Relaxed surfaces of ZrZnAl2 (P4/mmm)

Miller indices refer to the conventional cell with roughly a = 4.0 Å, c = 4.1 Å. A slab's termination, or an adsorbate's site, needn't be the most stable one. Unless it was free, the lattice is the bulk crystal's, which may come from another functional.

A (111) slab (14 Al, 7 Zn and 7 Zr atoms), relaxed in r2SCAN:
28
Lattice="5.7263 0 0 2.8231 4.982 0 0 0 29.058" pbc="T T F"
Al 5.649 1.594 7.328
Al 4.172 4.129 7.328
Zn 7.121 4.15 7.395
Zr 2.792 1.627 7.593
Zn 1.346 0.785 9.81
Al 4.261 0.794 9.814
Al 2.792 3.315 9.814
Zr 5.653 3.294 9.846
Zn 4.199 2.447 12.185
Al 7.057 2.442 12.177
Al 5.604 4.935 12.177
Zr 8.468 4.935 12.185
Zr 2.743 1.598 14.529
Al 5.606 1.598 14.529
Al 4.154 4.089 14.529
Zn 7.018 4.089 14.529
Zn 1.287 0.75 16.873
Al 4.155 0.755 16.88
Al 2.705 3.243 16.88
Zr 5.567 3.244 16.873
Zn 4.139 2.412 19.248
Al 6.952 2.402 19.244
Al 5.517 4.864 19.244
Zr 8.382 4.884 19.212
Zr 2.694 1.57 21.465
Al 5.563 1.602 21.73
Zn 6.914 4.029 21.663
Al 4.137 4.05 21.73

A (100) slab (8 Al, 4 Zn and 4 Zr atoms), relaxed in r2SCAN with the first 8 atoms held:
16
Lattice="4.0207 0 0 0 4.0773 0 0 0 29.2707" pbc="T T F"
Zr 0 0 11.577
Al 2.01 2.039 11.577
Al 2.01 0 13.616
Zn 0 2.039 13.616
Zr 0 0 15.655
Al 2.01 2.039 15.655
Al 2.01 0 17.693
Zn 0 2.039 17.693
Zr 0 0 7.548
Al 2.01 2.039 7.49
Al 2.01 0 9.527
Zn 0 2.039 9.521
Zr 0 0 19.7
Al 2.01 2.039 19.818
Al 2.01 0 21.815
Zn 0 2.039 21.767

A (212) slab (32 Al, 16 Zn and 16 Zr atoms), relaxed in r2SCAN:
64
Lattice="5.7263 0 0 -0.0802 17.2853 0 0 0 25.8049" pbc="T T F"
Zn 1.438 1.301 7.69
Al 4.393 1.295 7.688
Al -0.036 16.245 7.993
Al 2.868 7.522 8.062
Zr 0.003 7.734 8.212
Zr 2.825 16.329 8.291
Al 1.439 13.872 8.701
Zn 4.255 13.886 8.746
Zn 1.411 5.305 8.817
Al 4.357 5.3 8.76
Al 0.069 2.989 9.262
Al 2.874 11.584 9.358
Zr 2.92 2.882 9.567
Zr 0.011 11.532 9.58
Zn 1.464 9.166 10.097
Al 4.244 9.175 10.073
Al 1.469 0.484 10.245
Zn 4.356 0.474 10.259
Al 0.031 6.772 10.862
Zr 2.902 6.756 10.92
Al 2.848 15.337 10.889
Zr -0.013 15.381 10.896
Al 1.474 4.362 11.512
Zn 4.369 4.376 11.506
Zn 1.462 12.996 11.523
Al 4.302 12.989 11.533
Zr 0.077 1.971 12.218
Al 2.944 1.966 12.238
Al 0.035 10.566 12.213
Zr 2.899 10.595 12.207
Al 1.491 8.201 12.896
Zn 4.366 8.209 12.873
Zn 1.44 16.824 12.932
Al 4.316 16.833 12.909
Zr 0.084 5.777 13.587
Al 2.943 5.783 13.567
Zr 2.908 14.438 13.598
Al 0.045 14.467 13.592
Zn 1.517 3.373 14.299
Al 4.413 3.386 14.293
Al 1.504 12.045 14.272
Zn 4.345 12.037 14.282
Al 0.129 0.977 14.943
Zr 2.984 0.992 14.884
Zr 0.093 9.652 14.909
Al 2.958 9.696 14.916
Zn 1.53 7.275 15.546
Al 4.418 7.264 15.56
Al 1.562 15.858 15.732
Zn 4.342 15.867 15.708
Zr 2.966 4.866 16.238
Zr 0.069 13.501 16.224
Al 2.933 13.45 16.446
Al 0.091 4.759 16.543
Al 1.53 2.448 17.045
Zn 4.476 2.443 16.988
Zn 1.551 11.148 17.059
Al 4.368 11.162 17.104
Zr 2.981 8.705 17.514
Zr 0.157 0.015 17.593
Al 3.019 0.226 17.743
Al 0.117 8.788 17.812
Zn 4.448 6.447 18.114
Al 1.493 6.454 18.117

A (211) slab (28 Al, 14 Zn and 14 Zr atoms), relaxed in r2SCAN:
56
Lattice="5.7263 0 0 0.1604 14.0583 0 0 0 26.6245" pbc="T T F"
Al 1.282 0.037 7.64
Zn 4.319 0.126 7.666
Al 2.831 2.444 8.164
Zr 5.709 2.351 8.444
Zr 5.779 9.376 8.412
Al 2.921 9.602 8.388
Zn 1.502 4.698 9.05
Al 4.252 4.722 9.003
Zn 1.48 11.752 9.048
Al 4.413 11.784 9.021
Al 5.778 6.963 9.806
Zr 2.914 7.109 9.931
Zr 2.821 0.03 10.043
Al 5.69 0.029 10.086
Al 1.452 2.396 10.811
Zn 4.248 2.399 10.81
Al 1.472 9.402 10.822
Zn 4.358 9.412 10.82
Zr 5.734 4.717 11.632
Al 2.875 4.759 11.597
Al 2.94 11.729 11.602
Zr 5.803 11.755 11.695
Zn 1.452 7.08 12.423
Al 4.337 7.086 12.427
Zn 1.377 0.023 12.524
Al 4.211 0.019 12.526
Zr 2.823 2.398 13.312
Al 5.686 2.398 13.312
Zr 2.903 9.427 13.312
Al 5.766 9.427 13.312
Al 1.435 4.777 14.098
Zn 4.269 4.773 14.1
Al 1.47 11.768 14.197
Zn 4.355 11.775 14.202
Zr 5.73 7.1 14.929
Al 2.771 0.038 15.028
Zr 5.639 0.08 14.993
Al 2.867 7.126 15.022
Zn 1.398 2.397 15.814
Al 4.194 2.4 15.814
Zn 1.448 9.443 15.804
Al 4.335 9.453 15.803
Al 5.682 4.768 16.538
Zr 2.825 4.766 16.581
Zr 2.892 11.745 16.693
Al 5.755 11.892 16.818
Al 1.394 0.074 17.621
Zn 4.144 0.098 17.575
Al 1.393 7.07 17.604
Zn 4.326 7.103 17.577
Zr 5.663 2.446 18.18
Al 2.886 9.253 18.236
Zr 5.754 9.479 18.212
Al 2.815 2.352 18.46
Zn 1.327 4.671 18.958
Al 4.364 4.76 18.984
